Relaxed surfaces of PdSi2P3 (Imm2)

Miller indices refer to the conventional cell with roughly a = 3.6 Å, b = 11.3 Å, c = 5.6 Å. A slab's termination, or an adsorbate's site, needn't be the most stable one. Unless it was free, the lattice is the bulk crystal's, which may come from another functional.

A (010) slab (9 P, 3 Pd and 6 Si atoms), relaxed in r2SCAN:
18
Lattice="3.547 0 0 0 5.4829 0 0 0 29.4462" pbc="T T F"
P 0 1.358 6.686
Si 1.773 2.11 7.759
Pd 0 0.138 8.906
P 1.773 4.053 9.009
P 0 1.514 10.962
Si 1.773 2.942 10.971
Si 0 0.189 12.815
P 1.773 4.274 12.806
P 0 1.395 14.723
Pd 1.773 2.84 14.723
Si 0 0.189 16.631
P 1.773 4.274 16.64
P 0 1.514 18.484
Si 1.773 2.942 18.475
P 1.773 4.053 20.437
Pd 0 0.138 20.54
Si 1.773 2.11 21.688
P 0 1.358 22.76

A (132) slab (18 P, 6 Pd and 12 Si atoms), relaxed in r2SCAN with the first 12 atoms held:
36
Lattice="6.5292 0 0 0.3752 8.958 0 0 0 23.7902" pbc="T T F"
P 5.696 5.14 10.9
P 3.302 2.079 10.966
Pd 5.569 2.854 10.954
Si 1.318 5.796 11.009
P 1.452 8.048 11.01
Si 3.604 8.782 11
P 2.339 4.929 12.846
Pd 4.606 5.703 12.834
P 4.732 7.989 12.78
P 0.114 1.939 12.89
Si 2.265 2.673 12.88
Si 6.884 8.645 12.889
P 1.848 7.935 6.522
P 5.481 4.999 7.302
P 3.376 2.203 7.358
Pd 1 6.086 7.507
Si 2.796 0.051 7.835
Si 5.213 3.081 8.373
Pd 0.93 8.672 8.669
Si 2.263 2.943 9.136
P 2.38 5.195 9.113
Si 4.591 5.89 9.091
P 4.788 8.147 9.134
P 0.303 1.913 9.196
P 3.368 1.861 14.711
P 5.759 4.788 14.704
Si 1.317 5.549 14.767
P 1.375 7.832 14.76
Si 5.575 2.547 14.857
Pd 3.925 8.376 14.971
Si 4.315 6.007 15.855
Si 6.154 8.637 16.03
Pd 1.919 2.699 16.23
P 2.524 4.861 16.498
P 6.355 1.685 16.721
P 4.723 7.599 17.3

A (100) slab (18 P, 6 Pd and 12 Si atoms), relaxed in r2SCAN:
36
Lattice="5.4829 0 0 0 11.3084 0 0 0 23.1475" pbc="T T F"
P 1.12 5.654 6.257
P 1.371 2.095 7.019
P 1.371 9.214 7.019
Pd 0.529 0 7.628
Si 0.575 4.065 7.659
Si 0.575 7.243 7.659
Pd 2.204 5.654 8.65
P 4.039 0 8.839
Si 2.752 1.929 8.751
Si 2.752 9.379 8.751
P 4.07 3.886 8.867
P 4.07 7.423 8.867
Pd 5.438 0 10.639
P 1.378 1.988 10.599
P 1.378 9.321 10.599
Si 5.407 3.775 10.717
Si 5.407 7.534 10.717
P 1.177 5.654 10.799
P 3.918 0 12.349
Si 2.666 1.88 12.43
Si 2.666 9.429 12.43
P 4.119 3.666 12.548
Pd 2.697 5.654 12.508
P 4.119 7.642 12.548
P 1.329 1.768 14.28
P 1.297 5.654 14.308
P 1.329 9.54 14.28
Si 0.011 3.725 14.397
Si 0.011 7.584 14.397
Pd 4.946 0 14.497
Si 3.316 1.589 15.488
Pd 3.27 5.654 15.52
Si 3.316 9.72 15.488
P 4.113 3.559 16.129
P 4.113 7.749 16.129
P 3.861 0 16.891

A (011) slab (18 P, 6 Pd and 12 Si atoms), relaxed in r2SCAN with the first 12 atoms held:
36
Lattice="6.5292 0 0 -1.9269 6.8273 0 0 0 27.7768" pbc="T T F"
Pd 2.299 0.649 12.074
Pd 1.335 4.062 12.074
P 4.566 1.289 12.51
P 3.602 4.702 12.51
Si 4.639 3.152 13.781
Si 3.676 6.566 13.781
P 1.225 0.346 14.193
P 0.261 3.759 14.193
Si 1.359 2.226 15.433
Si 0.396 5.64 15.433
P 3.511 2.834 15.703
P 2.547 6.247 15.703
P 2.7 0.776 7.24
P 1.742 4.166 7.249
Pd 0.544 0.447 8.052
Pd -0.23 3.257 8.095
Si 2.283 2.484 8.618
Si 1.315 5.906 8.616
P 4.383 3.071 9.376
P 3.413 6.507 9.362
Si 5.597 1.586 10.496
Si 4.629 4.994 10.485
P 1.24 2.192 10.681
P 0.264 5.607 10.657
Pd 4.523 1.281 17.229
P 0.296 1.962 17.342
Pd 3.639 4.706 17.329
P -0.598 5.326 17.539
Si 1.305 0.464 18.656
Si 0.523 3.727 18.735
Si 3.044 6.455 18.924
Si 4.093 2.931 18.955
P 3.252 0.934 19.517
P 2.462 4.37 19.652
P -0.111 0.59 20.417
P -0.695 2.829 20.436
